Relaxed surfaces of HfMn6GaGe5 (P-6m2)

Miller indices refer to the conventional cell with roughly a = 5.1 Å, c = 8.1 Å. A slab's termination, or an adsorbate's site, needn't be the most stable one. Unless it was free, the lattice is the bulk crystal's, which may come from another functional.

A (0001) slab (2 Ga, 10 Ge, 2 Hf and 12 Mn atoms, net moment 2.7 μB), relaxed in r2SCAN with the first 13 atoms held:
26
Lattice="5.102 0 0 -2.551 4.4184 0 0 0 29.9499" pbc="T T F"
Ge 2.551 1.473 6.144
Ge 0 2.946 6.126
Ge 0 0 7.626
Mn -1.273 2.211 8.252
Mn 1.273 2.211 8.252
Mn 0 4.416 8.252
Hf 0 0 10.317
Ga 2.551 1.473 10.317
Ge 0 2.946 10.317
Mn -1.274 2.21 12.358
Mn 1.274 2.21 12.358
Mn 0 4.416 12.358
Ge 0 0 13.065
Ge 2.551 1.473 14.39
Ge 0 2.946 14.391
Ge 0 0 15.699
Mn -1.274 2.21 16.417
Mn 1.274 2.21 16.417
Mn 0 4.417 16.417
Hf 0 0 18.417
Ga 2.551 1.473 18.46
Ge 0 2.946 18.454
Mn -1.273 2.211 20.544
Mn 1.273 2.211 20.544
Mn 0 4.415 20.544
Ge 0 0 21.224

A (0001) slab (2 Ga, 10 Ge, 2 Hf and 12 Mn atoms, net moment 2.3 μB), relaxed in r2SCAN with the first 13 atoms held:
26
Lattice="5.102 0 0 -2.551 4.4184 0 0 0 29.9499" pbc="T T F"
Ge 0 0 6.23
Mn -1.273 2.211 6.912
Mn 1.273 2.211 6.912
Mn 0 4.415 6.912
Hf 0 0 9.034
Ga 2.551 1.473 8.996
Ge 0 2.946 9.002
Mn -1.274 2.21 11.039
Mn 1.274 2.21 11.039
Mn 0 4.416 11.039
Ge 0 0 11.746
Ge 2.551 1.473 13.065
Ge 0 2.946 13.065
Ge 0 0 14.336
Mn -1.274 2.21 15.112
Mn 1.274 2.21 15.112
Mn 0 4.417 15.112
Hf 0 0 17.018
Ga 2.551 1.473 17.169
Ge 0 2.946 17.168
Mn -1.272 2.211 19.231
Mn 1.272 2.211 19.231
Mn 0 4.415 19.231
Ge 0 0 19.723
Ge 2.551 1.473 21.324
Ge 0 2.946 21.342

A (0001) slab with N added as an adsorbate (6 Ga, 30 Ge, 6 Hf, 36 Mn and 1 N atoms, net moment 4.7 μB), relaxed in r2SCAN with the first 39 atoms held:
79
Lattice="0 8.8369 0 -7.653 4.4184 0 0 0 29.9499" pbc="T T F"
Ge -2.551 1.473 6.144
Ge -5.102 2.946 6.126
Ge 0 2.946 6.126
Ge -5.102 5.891 6.144
Ge 0 5.891 6.144
Ge -2.551 7.364 6.126
Ge 0 0 7.626
Ge -2.551 4.418 7.626
Ge -5.102 8.837 7.626
Mn -3.829 2.211 8.252
Mn -1.273 2.211 8.252
Mn -5.102 4.416 8.252
Mn 0 4.416 8.252
Mn -6.38 6.629 8.252
Mn -3.824 6.629 8.252
Mn -1.278 6.629 8.252
Mn -2.551 8.834 8.252
Mn -6.375 11.047 8.252
Hf 0 0 10.317
Ga -2.551 1.473 10.317
Ge -5.102 2.946 10.317
Ge 0 2.946 10.317
Hf -2.551 4.418 10.317
Ga -5.102 5.891 10.317
Ga 0 5.891 10.317
Ge -2.551 7.364 10.317
Hf -5.102 8.837 10.317
Mn -3.828 2.21 12.358
Mn -1.274 2.21 12.358
Mn -5.102 4.416 12.358
Mn 0 4.416 12.358
Mn -6.379 6.629 12.358
Mn -3.825 6.629 12.358
Mn -1.277 6.629 12.358
Mn -2.551 8.835 12.358
Mn -6.376 11.047 12.358
Ge 0 0 13.065
Ge -2.551 4.418 13.065
Ge -5.102 8.837 13.065
Ge -2.552 1.474 14.39
Ge -5.108 2.949 14.393
Ge -5.103 5.892 14.394
Ge -0.001 5.892 14.394
Ge -7.649 7.368 14.393
Ge -2.552 7.359 14.393
Ge -0.002 0.001 15.705
Ge -2.554 4.421 15.705
Ge -5.105 8.838 15.705
Mn -3.831 2.212 16.409
Mn -1.275 2.212 16.409
Mn -5.104 4.42 16.428
Mn -0.003 4.42 16.428
Mn -6.379 6.628 16.428
Mn -3.829 6.63 16.428
Mn -1.277 6.629 16.428
Mn -2.553 8.835 16.409
Mn -6.38 11.047 16.428
Hf -0.005 0.003 18.428
Ga -2.554 1.474 18.426
Hf -2.553 4.417 18.428
Hf -5.102 8.839 18.428
Ge -5.095 2.942 18.455
Ge -0.012 2.942 18.455
Ga -5.105 5.893 18.48
Ga -0.003 5.893 18.48
Ge -2.553 7.376 18.455
Mn -3.798 2.193 20.521
Mn -1.309 2.193 20.52
Mn -2.554 8.874 20.52
Mn -5.041 4.391 20.563
Mn -0.069 4.39 20.563
Mn -6.438 6.589 20.563
Mn -3.837 6.702 20.563
Mn -1.272 6.699 20.563
Mn -6.323 11.007 20.563
Ge -7.53 4.348 21.216
Ge -2.555 4.565 21.217
Ge -5.231 8.767 21.217
N -2.553 1.474 21.609

A (0001) slab with N added as an adsorbate (6 Ga, 30 Ge, 6 Hf, 36 Mn and 1 N atoms, net moment 4.5 μB), relaxed in r2SCAN with the first 39 atoms held:
79
Lattice="0 8.8369 0 -7.653 4.4184 0 0 0 29.9499" pbc="T T F"
Ge -2.551 1.473 6.144
Ge -5.102 2.946 6.126
Ge 0 2.946 6.126
Ge -5.102 5.891 6.144
Ge 0 5.891 6.144
Ge -2.551 7.364 6.126
Ge 0 0 7.626
Ge -2.551 4.418 7.626
Ge -5.102 8.837 7.626
Mn -3.829 2.211 8.252
Mn -1.273 2.211 8.252
Mn -5.102 4.416 8.252
Mn 0 4.416 8.252
Mn -6.38 6.629 8.252
Mn -3.824 6.629 8.252
Mn -1.278 6.629 8.252
Mn -2.551 8.834 8.252
Mn -6.375 11.047 8.252
Hf 0 0 10.317
Ga -2.551 1.473 10.317
Ge -5.102 2.946 10.317
Ge 0 2.946 10.317
Hf -2.551 4.418 10.317
Ga -5.102 5.891 10.317
Ga 0 5.891 10.317
Ge -2.551 7.364 10.317
Hf -5.102 8.837 10.317
Mn -3.828 2.21 12.358
Mn -1.274 2.21 12.358
Mn -5.102 4.416 12.358
Mn 0 4.416 12.358
Mn -6.379 6.629 12.358
Mn -3.825 6.629 12.358
Mn -1.277 6.629 12.358
Mn -2.551 8.835 12.358
Mn -6.376 11.047 12.358
Ge 0 0 13.065
Ge -2.551 4.418 13.065
Ge -5.102 8.837 13.065
Ge -2.546 1.47 14.393
Ge -5.102 2.946 14.389
Ge 0 2.946 14.394
Ge -5.102 5.897 14.393
Ge -0.005 5.889 14.393
Ge -2.551 7.364 14.394
Ge -0.001 0.001 15.706
Ge -2.55 4.419 15.706
Ge -5.102 8.835 15.706
Mn -3.827 2.209 16.411
Mn -1.273 2.21 16.428
Mn -5.102 4.418 16.411
Mn 0 4.416 16.428
Mn -6.38 6.629 16.428
Mn -3.824 6.629 16.428
Mn -1.278 6.629 16.428
Mn -2.551 8.834 16.428
Mn -6.377 11.046 16.411
Hf 0 0 18.426
Ge -5.102 2.946 18.425
Hf -2.551 4.418 18.426
Hf -5.102 8.837 18.426
Ga -2.563 1.48 18.461
Ge 0 2.946 18.476
Ga -5.102 5.877 18.461
Ge -2.551 7.364 18.476
Ga -7.641 10.317 18.461
Mn -3.862 2.23 20.525
Mn -5.102 4.378 20.525
Mn -6.342 11.067 20.525
Mn -1.334 2.253 20.561
Mn -6.386 6.556 20.561
Mn -3.818 6.556 20.561
Mn -1.217 6.671 20.561
Mn -7.586 8.865 20.561
Mn -2.618 8.865 20.561
Ge -0.133 0.077 21.211
Ge -2.418 4.495 21.211
Ge -5.102 8.683 21.211
N -5.102 2.946 21.618

A (0001) slab with O added as an adsorbate (6 Ga, 30 Ge, 6 Hf, 36 Mn and 1 O atoms, net moment 5.4 μB), relaxed in r2SCAN with the first 39 atoms held:
79
Lattice="0 8.8369 0 -7.653 4.4184 0 0 0 29.9499" pbc="T T F"
Ge -2.551 1.473 6.144
Ge -5.102 2.946 6.126
Ge 0 2.946 6.126
Ge -5.102 5.891 6.144
Ge 0 5.891 6.144
Ge -2.551 7.364 6.126
Ge 0 0 7.626
Ge -2.551 4.418 7.626
Ge -5.102 8.837 7.626
Mn -3.829 2.211 8.252
Mn -1.273 2.211 8.252
Mn -5.102 4.416 8.252
Mn 0 4.416 8.252
Mn -6.38 6.629 8.252
Mn -3.824 6.629 8.252
Mn -1.278 6.629 8.252
Mn -2.551 8.834 8.252
Mn -6.375 11.047 8.252
Hf 0 0 10.317
Ga -2.551 1.473 10.317
Ge -5.102 2.946 10.317
Ge 0 2.946 10.317
Hf -2.551 4.418 10.317
Ga -5.102 5.891 10.317
Ga 0 5.891 10.317
Ge -2.551 7.364 10.317
Hf -5.102 8.837 10.317
Mn -3.828 2.21 12.358
Mn -1.274 2.21 12.358
Mn -5.102 4.416 12.358
Mn 0 4.416 12.358
Mn -6.379 6.629 12.358
Mn -3.825 6.629 12.358
Mn -1.277 6.629 12.358
Mn -2.551 8.835 12.358
Mn -6.376 11.047 12.358
Ge 0 0 13.065
Ge -2.551 4.418 13.065
Ge -5.102 8.837 13.065
Ge -2.552 1.474 14.388
Ge -5.112 2.951 14.393
Ge -5.103 5.892 14.397
Ge -0.001 5.892 14.397
Ge -7.645 7.37 14.393
Ge -2.552 7.355 14.393
Ge -0.001 0 15.706
Ge -2.554 4.423 15.706
Ge -5.107 8.837 15.706
Mn -3.83 2.211 16.404
Mn -1.276 2.212 16.403
Mn -5.101 4.42 16.432
Mn -0.007 4.42 16.432
Mn -6.381 6.625 16.432
Mn -3.831 6.633 16.432
Mn -1.275 6.632 16.432
Mn -2.553 8.836 16.403
Mn -6.378 11.044 16.432
Ga -2.552 1.473 18.413
Hf -7.651 4.417 18.429
Hf -2.553 4.425 18.428
Hf -5.109 8.836 18.428
Ge -5.084 2.935 18.462
Ge -0.023 2.935 18.462
Ga -5.104 5.893 18.482
Ga -0.002 5.892 18.482
Ge -2.553 7.389 18.462
Mn -3.794 2.19 20.509
Mn -1.313 2.19 20.512
Mn -2.553 8.879 20.512
Mn -5.047 4.391 20.564
Mn -0.062 4.39 20.565
Mn -6.434 6.594 20.565
Mn -3.833 6.696 20.565
Mn -1.275 6.694 20.565
Mn -6.326 11.012 20.564
Ge -7.542 4.354 21.218
Ge -2.554 4.55 21.217
Ge -5.218 8.774 21.217
O -2.555 1.475 21.692

A (0001) slab with O added as an adsorbate (6 Ga, 30 Ge, 6 Hf, 36 Mn and 1 O atoms, net moment 5.4 μB), relaxed in r2SCAN with the first 39 atoms held:
79
Lattice="0 8.8369 0 -7.653 4.4184 0 0 0 29.9499" pbc="T T F"
Ge -2.551 1.473 6.144
Ge -5.102 2.946 6.126
Ge 0 2.946 6.126
Ge -5.102 5.891 6.144
Ge 0 5.891 6.144
Ge -2.551 7.364 6.126
Ge 0 0 7.626
Ge -2.551 4.418 7.626
Ge -5.102 8.837 7.626
Mn -3.829 2.211 8.252
Mn -1.273 2.211 8.252
Mn -5.102 4.416 8.252
Mn 0 4.416 8.252
Mn -6.38 6.629 8.252
Mn -3.824 6.629 8.252
Mn -1.278 6.629 8.252
Mn -2.551 8.834 8.252
Mn -6.375 11.047 8.252
Hf 0 0 10.317
Ga -2.551 1.473 10.317
Ge -5.102 2.946 10.317
Ge 0 2.946 10.317
Hf -2.551 4.418 10.317
Ga -5.102 5.891 10.317
Ga 0 5.891 10.317
Ge -2.551 7.364 10.317
Hf -5.102 8.837 10.317
Mn -3.828 2.21 12.358
Mn -1.274 2.21 12.358
Mn -5.102 4.416 12.358
Mn 0 4.416 12.358
Mn -6.379 6.629 12.358
Mn -3.825 6.629 12.358
Mn -1.277 6.629 12.358
Mn -2.551 8.835 12.358
Mn -6.376 11.047 12.358
Ge 0 0 13.065
Ge -2.551 4.418 13.065
Ge -5.102 8.837 13.065
Ge -5.102 2.945 14.396
Ge 0 2.945 14.387
Ge -5.094 5.886 14.392
Ge 0 5.899 14.392
Ge -2.551 7.363 14.396
Ge -2.558 10.304 14.392
Ge -2.553 4.418 15.706
Ge -5.098 8.836 15.706
Ge -7.652 13.248 15.706
Mn -3.828 2.211 16.43
Mn -1.273 2.207 16.406
Mn -5.103 4.413 16.43
Mn -6.378 6.626 16.405
Mn -3.823 6.629 16.43
Mn -1.279 6.625 16.43
Mn -7.652 8.833 16.406
Mn -2.547 8.831 16.43
Mn -6.372 11.043 16.43
Ge 0.001 2.944 18.416
Hf -2.554 4.418 18.428
Hf -5.098 8.837 18.428
Hf 0.001 8.832 18.428
Ga -2.528 1.484 18.467
Ga -5.124 5.902 18.467
Ga 0 5.864 18.467
Ge -2.551 7.362 18.475
Ge -5.101 11.781 18.475
Mn -1.234 2.231 20.526
Mn -6.418 6.649 20.527
Mn -7.652 8.788 20.527
Mn -3.77 2.246 20.561
Mn -5.163 4.446 20.562
Mn -1.28 6.558 20.562
Mn -3.883 6.664 20.562
Mn -2.49 8.865 20.562
Mn -6.372 10.978 20.562
Ge -2.669 4.485 21.212
Ge 0 8.698 21.212
Ge -4.983 8.905 21.212
O 0 2.944 21.718
